Relaxed structures: P4/mmm NbRu(110) on P63/m Nb3Te4(10-10)

8 cells of NbRu(110) on 3 of Nb3Te4(10-10), with [1-11] along [0001]; the film is strained by +3.7% and −2.9% in the plane and −0.5% along its normal. The learned potential PET-MAD placed the film on the substrate, for up to three pairs of terminations. DFT then relaxed up to 6 Å on each side of the interface, with the rest of the substrate held and the rest of the film rigid, and the same atoms of each slab alone.

The interface (84 Nb, 48 Ru and 48 Te atoms), relaxed in r2SCAN+rVV10:
180
Lattice="-10.9446 0 0 -3.6482 -10.7519 0 0 0 43.2" pbc="T T F"
Te -11.854 -8.761 6.94
Te -8.206 -8.761 6.94
Te -4.557 -8.761 6.94
Te -10.031 -5.461 7.256
Te -6.383 -5.461 7.256
Te -2.735 -5.461 7.256
Te -10.032 -1.452 7.443
Te -6.384 -1.452 7.443
Te -2.735 -1.452 7.443
Nb -11.856 -3.443 8.175
Nb -8.208 -3.443 8.175
Nb -4.559 -3.443 8.175
Nb -13.68 -9.395 8.908
Nb -10.032 -9.395 8.908
Nb -6.384 -9.395 8.908
Nb -11.857 -6.931 9.021
Nb -8.209 -6.931 9.021
Nb -4.561 -6.931 9.021
Nb -10.034 -2.319 10.136
Nb -6.386 -2.319 10.136
Nb -2.738 -2.319 10.136
Te -8.207 -0.108 10.576
Te -4.559 -0.108 10.576
Te -0.911 -0.108 10.576
Te -11.859 -4.38 10.734
Te -8.211 -4.38 10.734
Te -4.563 -4.38 10.734
Te -10.032 -7.598 11.022
Te -6.383 -7.598 11.022
Te -2.735 -7.598 11.022
Nb -13.681 -10.085 12.72
Nb -10.033 -10.085 12.72
Nb -6.384 -10.085 12.72
Te -10.033 -2.099 13.062
Te -6.384 -2.099 13.062
Te -2.736 -2.099 13.062
Te -11.857 -8.653 14.264
Te -8.208 -8.653 14.264
Te -4.56 -8.653 14.264
Nb -8.208 -0.667 14.606
Nb -4.56 -0.667 14.606
Nb -0.912 -0.667 14.606
Te -11.857 -3.217 16.2
Te -8.208 -3.217 16.2
Te -4.56 -3.217 16.2
Te -10.033 -6.494 16.801
Te -6.384 -6.494 16.801
Te -2.736 -6.494 16.801
Te -10.033 0 16.767
Te -6.384 0 16.767
Te -2.736 0 16.767
Nb -11.857 -8.547 17.27
Nb -8.208 -8.547 17.27
Nb -4.56 -8.547 17.27
Nb -10.033 -3.838 18.213
Nb -6.384 -3.838 18.213
Nb -2.736 -3.838 18.213
Nb -8.208 -1.538 18.425
Nb -4.56 -1.538 18.425
Nb -0.912 -1.538 18.425
Nb -10.038 -7.597 19.332
Nb -6.369 -7.582 19.32
Nb -2.768 -7.561 19.375
Te -11.872 -9.583 19.886
Te -8.198 -9.591 19.872
Te -4.561 -9.614 19.883
Te -8.246 -5.475 19.994
Te -11.83 -5.395 20.055
Te -4.639 -5.386 20.119
Te -6.385 -2.011 20.339
Te -10.025 -2.184 20.399
Te -2.717 -2.18 20.395
Nb -6.926 -4.176 22.083
Nb -2.274 -4.556 22.435
Te -2.691 -7.447 22.506
Nb -9.984 -3.889 22.92
Te -6.234 -8.34 23.072
Nb -8.118 -6.176 23.152
Nb -5.011 -5.846 23.185
Te -4.559 -3.094 23.242
Te -9.858 -8.992 23.258
Te -1.109 -1.943 23.397
Te -8.025 -1.773 23.357
Nb -11.181 -6.332 23.454
Nb -7.21 -4.199 25.035
Nb -1.599 -4.295 25.183
Nb -11.846 -9.623 25.307
Nb -3.485 -7.244 25.368
Ru -6.301 -6.827 25.435
Ru -9.82 -4.653 25.385
Nb -10.008 -1.874 25.386
Nb -9.056 -7.26 25.522
Ru -4.201 -4.595 25.476
Ru -3.425 -10.037 25.594
Nb -6.316 -9.612 25.597
Nb -4.59 -1.62 25.602
Ru -8.94 -9.953 25.659
Ru -11.778 -6.911 25.743
Ru -7.219 -1.567 25.819
Ru -1.994 -1.465 25.79
Nb -12.952 -8.61 27.596
Ru -4.746 -8.211 27.585
Ru -2.736 -5.891 27.608
Ru -8.122 -5.759 27.569
Nb -5.424 -5.588 27.554
Nb -2.865 -3.177 27.609
Nb -8.393 -3.129 27.552
Ru -11.103 -2.872 27.634
Nb -7.476 -8.465 27.667
Ru -10.253 -8.2 27.724
Nb -10.929 -5.501 27.668
Ru -5.635 -2.918 27.695
Ru -9.167 -0.537 27.686
Nb -0.897 -0.202 27.687
Nb -6.463 -0.089 27.743
Ru -3.726 -0.478 27.792
Nb -9.001 -7.157 29.747
Nb -3.564 -7.182 29.734
Nb -6.167 -9.596 29.804
Ru -11.794 -6.898 29.816
Ru -6.282 -6.87 29.804
Ru -9.739 -4.508 29.827
Ru -4.269 -4.532 29.813
Nb -7.025 -4.271 29.807
Nb -1.585 -4.277 29.843
Nb -10.007 -1.801 29.806
Nb -4.559 -1.808 29.794
Ru -7.269 -1.575 29.843
Ru -1.788 -1.561 29.831
Ru -8.878 -9.885 29.9
Ru -3.417 -9.909 29.855
Nb -11.66 -9.607 29.868
Nb -13.058 -8.405 31.969
Ru -10.343 -8.435 31.985
Nb -7.585 -8.405 31.969
Ru -4.87 -8.435 31.985
Nb -10.778 -5.717 31.969
Ru -8.063 -5.747 31.985
Nb -5.305 -5.717 31.969
Ru -2.59 -5.747 31.985
Ru -11.255 -3.059 31.985
Ru -5.782 -3.059 31.985
Nb -8.498 -3.029 31.969
Nb -3.025 -3.029 31.969
Ru -8.975 -0.371 31.985
Ru -3.502 -0.371 31.985
Nb -6.217 -0.341 31.969
Nb -0.745 -0.341 31.969
Ru -14.172 -9.725 34.11
Ru -8.7 -9.725 34.11
Ru -11.892 -7.037 34.11
Ru -6.419 -7.037 34.11
Ru -9.612 -4.349 34.11
Ru -4.139 -4.349 34.11
Ru -7.331 -1.661 34.11
Ru -1.859 -1.661 34.11
Nb -11.485 -9.776 34.166
Nb -6.013 -9.776 34.166
Nb -9.205 -7.088 34.166
Nb -3.733 -7.088 34.166
Nb -12.397 -4.4 34.166
Nb -6.925 -4.4 34.166
Nb -10.117 -1.712 34.166
Nb -4.645 -1.712 34.166
Ru -10.409 -8.524 36.142
Ru -4.936 -8.524 36.142
Ru -8.129 -5.836 36.142
Ru -2.656 -5.836 36.142
Ru -11.321 -3.148 36.142
Ru -5.848 -3.148 36.142
Ru -9.041 -0.46 36.142
Ru -3.568 -0.46 36.142
Nb -12.979 -8.314 36.331
Nb -7.506 -8.314 36.331
Nb -10.698 -5.626 36.331
Nb -5.226 -5.626 36.331
Nb -8.418 -2.938 36.331
Nb -2.946 -2.938 36.331
Nb -6.138 -0.25 36.331
Nb -0.666 -0.25 36.331

The strained slab of P4/mmm NbRu(110) alone (48 Nb and 48 Ru atoms), relaxed in r2SCAN+rVV10:
96
Lattice="-10.9446 0 0 -3.6482 -10.7519 0 0 0 24" pbc="T T F"
Nb -9.572 -7.361 6.649
Nb -4.098 -7.364 6.648
Nb -7.605 -4.466 6.632
Nb -2.132 -4.479 6.625
Nb -10.519 -2.006 6.636
Nb -5.048 -2.004 6.637
Nb -12.25 -9.87 6.66
Nb -6.787 -9.892 6.659
Ru -9.391 -10.153 6.795
Ru -3.921 -10.152 6.798
Ru -12.332 -7.084 6.81
Ru -6.865 -7.073 6.814
Ru -10.299 -4.729 6.8
Ru -4.816 -4.733 6.798
Ru -7.776 -1.759 6.797
Ru -2.307 -1.764 6.794
Nb -13.375 -8.793 8.802
Nb -7.9 -8.787 8.797
Ru -10.666 -8.435 8.793
Ru -5.195 -8.437 8.793
Ru -8.729 -6.138 8.815
Ru -3.255 -6.141 8.811
Nb -11.44 -5.816 8.82
Nb -5.966 -5.817 8.816
Nb -8.812 -3.43 8.811
Nb -3.339 -3.429 8.811
Ru -11.581 -3.061 8.804
Ru -6.108 -3.06 8.802
Ru -9.642 -0.768 8.801
Ru -4.17 -0.766 8.798
Nb -6.904 -0.442 8.821
Nb -1.429 -0.446 8.818
Nb -9.481 -7.477 10.905
Nb -4.009 -7.477 10.904
Nb -10.402 -2.093 10.913
Nb -4.93 -2.093 10.914
Ru -9.32 -10.188 10.968
Ru -3.85 -10.19 10.967
Nb -12.077 -9.897 10.991
Nb -6.605 -9.897 10.988
Ru -12.243 -7.179 10.979
Ru -6.77 -7.179 10.979
Ru -10.229 -4.805 10.975
Ru -4.756 -4.805 10.973
Nb -7.507 -4.524 10.987
Nb -2.036 -4.523 10.987
Ru -7.691 -1.81 10.975
Ru -2.22 -1.808 10.976
Nb -13.484 -8.678 13.116
Ru -10.769 -8.708 13.131
Nb -8.011 -8.678 13.116
Ru -5.296 -8.708 13.131
Nb -11.204 -5.99 13.116
Ru -8.489 -6.02 13.131
Nb -5.731 -5.99 13.116
Ru -3.016 -6.02 13.131
Ru -11.681 -3.332 13.131
Nb -8.923 -3.302 13.116
Ru -6.208 -3.332 13.131
Nb -3.451 -3.302 13.116
Ru -9.401 -0.644 13.131
Nb -6.643 -0.614 13.116
Ru -3.928 -0.644 13.131
Nb -1.171 -0.614 13.116
Nb -11.911 -10.048 15.313
Ru -9.125 -9.998 15.256
Nb -6.439 -10.048 15.313
Ru -3.653 -9.998 15.256
Nb -9.631 -7.36 15.313
Nb -4.159 -7.36 15.313
Ru -12.318 -7.31 15.256
Ru -6.845 -7.31 15.256
Nb -7.351 -4.672 15.313
Nb -1.878 -4.672 15.313
Ru -10.037 -4.622 15.256
Ru -4.565 -4.622 15.256
Nb -10.543 -1.984 15.313
Nb -5.071 -1.984 15.313
Ru -7.757 -1.934 15.256
Ru -2.285 -1.934 15.256
Ru -10.835 -8.796 17.289
Ru -5.362 -8.796 17.289
Ru -8.555 -6.108 17.289
Ru -3.082 -6.108 17.289
Ru -11.747 -3.42 17.289
Ru -6.274 -3.42 17.289
Ru -9.466 -0.732 17.289
Ru -3.994 -0.732 17.289
Nb -13.404 -8.586 17.477
Nb -7.932 -8.586 17.477
Nb -11.124 -5.898 17.477
Nb -5.652 -5.898 17.477
Nb -8.844 -3.21 17.477
Nb -3.372 -3.21 17.477
Nb -6.564 -0.522 17.477
Nb -1.092 -0.522 17.477

The interface (84 Nb, 48 Ru and 48 Te atoms), relaxed in r2SCAN+rVV10:
180
Lattice="-10.9446 0 0 -3.6482 -10.7519 0 0 0 43.2" pbc="T T F"
Te -10.031 -7.513 6.803
Te -6.383 -7.513 6.803
Te -2.734 -7.513 6.803
Nb -10.032 -4.837 6.799
Nb -6.384 -4.837 6.799
Nb -2.736 -4.837 6.799
Te -11.858 -3.182 8.064
Te -8.21 -3.182 8.064
Te -4.562 -3.182 8.064
Nb -11.854 -6.046 8.438
Nb -8.206 -6.046 8.438
Nb -4.558 -6.046 8.438
Te -11.858 -8.616 10.067
Te -8.21 -8.616 10.067
Te -4.562 -8.616 10.067
Te -10.031 -5.38 10.629
Te -6.383 -5.38 10.629
Te -2.735 -5.38 10.629
Te -10.032 -1.142 10.644
Te -6.384 -1.142 10.644
Te -2.736 -1.142 10.644
Nb -11.858 -3.181 11.127
Nb -8.21 -3.181 11.127
Nb -4.562 -3.181 11.127
Nb -13.681 -9.214 12.075
Nb -10.033 -9.214 12.075
Nb -6.384 -9.214 12.075
Nb -11.857 -6.914 12.287
Nb -8.208 -6.914 12.287
Nb -4.56 -6.914 12.287
Nb -10.033 -2.205 13.23
Nb -6.384 -2.205 13.23
Nb -2.736 -2.205 13.23
Te -11.857 -4.258 13.698
Te -8.208 -4.258 13.698
Te -4.56 -4.258 13.698
Te -8.208 0 13.733
Te -4.56 0 13.733
Te -0.912 0 13.733
Te -10.033 -7.535 14.3
Te -6.384 -7.535 14.3
Te -2.736 -7.535 14.3
Nb -13.681 -10.085 15.894
Nb -10.033 -10.085 15.894
Nb -6.384 -10.085 15.894
Te -10.033 -2.099 16.235
Te -6.384 -2.099 16.235
Te -2.736 -2.099 16.235
Te -11.857 -8.653 17.438
Te -8.208 -8.653 17.438
Te -4.56 -8.653 17.438
Nb -8.208 -0.667 17.779
Nb -4.56 -0.667 17.779
Nb -0.912 -0.667 17.779
Te -11.846 -3.4 19.218
Te -4.557 -3.325 19.246
Te -8.209 -3.304 19.316
Te -10.011 -0.019 19.895
Te -6.394 -0.03 19.948
Te -2.75 -0.041 19.877
Te -10.011 -6.613 20.093
Te -2.728 -6.611 20.124
Te -6.384 -6.589 20.155
Nb -4.586 -8.602 20.453
Nb -11.818 -8.629 20.577
Nb -8.201 -8.646 20.584
Nb -2.743 -3.961 21.226
Nb -10.054 -3.933 21.305
Nb -6.348 -3.894 21.293
Nb -0.917 -1.66 21.369
Nb -4.529 -1.617 21.443
Nb -8.264 -1.573 21.501
Nb -9.86 -7.592 22.722
Nb -2.971 -7.637 22.741
Te -4.574 -9.908 22.835
Nb -6.291 -7.622 22.837
Te -8.175 -5.261 23.022
Te -8.155 -9.779 23.153
Te -11.882 -9.621 23.184
Te -11.823 -5.582 23.221
Te -4.587 -5.376 23.182
Te -2.673 -2.311 23.384
Te -6.397 -2.162 23.424
Te -10.142 -2.214 23.48
Nb -9.938 -9.165 25.378
Nb -4.584 -9.079 25.412
Ru -10.733 -6.655 25.523
Nb -8.084 -6.336 25.508
Nb -2.666 -6.234 25.474
Nb -8.744 -0.81 25.482
Ru -12.87 -8.849 25.564
Ru -7.295 -8.833 25.598
Ru -5.342 -6.626 25.557
Nb -10.886 -4.009 25.554
Nb -5.306 -3.94 25.619
Nb -3.586 -0.785 25.564
Ru -8.185 -3.511 25.661
Ru -2.648 -3.483 25.718
Ru -0.734 -1.14 25.656
Ru -6.182 -1.181 25.794
Nb -14.215 -10.303 27.591
Nb -11.649 -7.853 27.639
Ru -11.457 -10.572 27.703
Ru -5.979 -10.568 27.664
Nb -8.75 -10.274 27.744
Nb -6.148 -7.838 27.729
Ru -8.899 -7.601 27.681
Ru -3.427 -7.567 27.675
Ru -12.336 -5.236 27.67
Ru -6.871 -5.237 27.673
Nb -9.628 -4.909 27.661
Nb -4.135 -4.902 27.739
Nb -7.053 -2.53 27.742
Nb -1.511 -2.435 27.694
Ru -9.735 -2.173 27.663
Ru -4.265 -2.17 27.73
Nb -4.539 -9.166 29.843
Nb -10.062 -9.141 29.839
Nb -8.078 -6.234 29.792
Nb -2.588 -6.221 29.797
Nb -8.945 -0.868 29.813
Nb -3.437 -0.88 29.826
Ru -12.817 -8.896 29.856
Ru -7.337 -8.905 29.88
Ru -10.788 -6.525 29.855
Ru -5.31 -6.522 29.887
Nb -10.935 -3.823 29.853
Nb -5.455 -3.805 29.888
Ru -8.23 -3.516 29.893
Ru -2.727 -3.504 29.885
Ru -6.201 -1.119 29.869
Ru -0.709 -1.124 29.864
Nb -14.055 -10.364 32.004
Ru -11.34 -10.394 32.019
Nb -8.582 -10.364 32.004
Ru -5.867 -10.394 32.019
Nb -11.774 -7.676 32.004
Ru -9.059 -7.706 32.019
Nb -6.302 -7.676 32.004
Ru -3.587 -7.706 32.019
Ru -12.252 -5.018 32.019
Nb -9.494 -4.988 32.004
Ru -6.779 -5.018 32.019
Nb -4.022 -4.988 32.004
Ru -9.972 -2.33 32.019
Nb -7.214 -2.3 32.004
Ru -4.499 -2.33 32.019
Nb -1.742 -2.3 32.004
Ru -12.888 -8.996 34.144
Ru -7.416 -8.996 34.144
Ru -10.608 -6.308 34.144
Ru -5.136 -6.308 34.144
Ru -8.328 -3.62 34.144
Ru -2.856 -3.62 34.144
Ru -6.048 -0.932 34.144
Ru -0.576 -0.932 34.144
Nb -10.202 -9.047 34.201
Nb -4.73 -9.047 34.201
Nb -7.922 -6.359 34.201
Nb -2.449 -6.359 34.201
Nb -11.114 -3.671 34.201
Nb -5.642 -3.671 34.201
Nb -8.834 -0.983 34.201
Nb -3.362 -0.983 34.201
Ru -11.405 -10.483 36.176
Ru -5.933 -10.483 36.176
Ru -9.125 -7.795 36.176
Ru -3.653 -7.795 36.176
Ru -12.318 -5.107 36.176
Ru -6.845 -5.107 36.176
Ru -10.037 -2.419 36.176
Ru -4.565 -2.419 36.176
Nb -13.975 -10.273 36.365
Nb -8.503 -10.273 36.365
Nb -11.695 -7.585 36.365
Nb -6.223 -7.585 36.365
Nb -9.415 -4.897 36.365
Nb -3.943 -4.897 36.365
Nb -7.135 -2.209 36.365
Nb -1.663 -2.209 36.365
